Relaxed crystal structures

Sc3SnO (Cmcm), relaxed in r2SCAN+rVV10:
{"group": "Cmcm", "cell": {"a": 3.41, "b": 11.673, "c": 8.904}, "sites": [["Sc", "4c", 0, 0.0368, 0.25], ["Sc", "8f", 0, 0.3783, 0.0382], ["Sn", "4c", 0, 0.7485, 0.25], ["O", "4a", 0, 0, 0]]}

Zr3GaO (Pnma), relaxed in r2SCAN+rVV10:
{"group": "Pnma", "cell": {"a": 6.606, "b": 8.752, "c": 5.849}, "sites": [["Zr", "4c", 0.4875, 0.25, 0.116], ["Zr", "8d", 0.314, 0.0426, 0.6622], ["Ga", "4c", 0.1095, 0.25, 0.9357], ["O", "4b", 0, 0, 0.5]]}
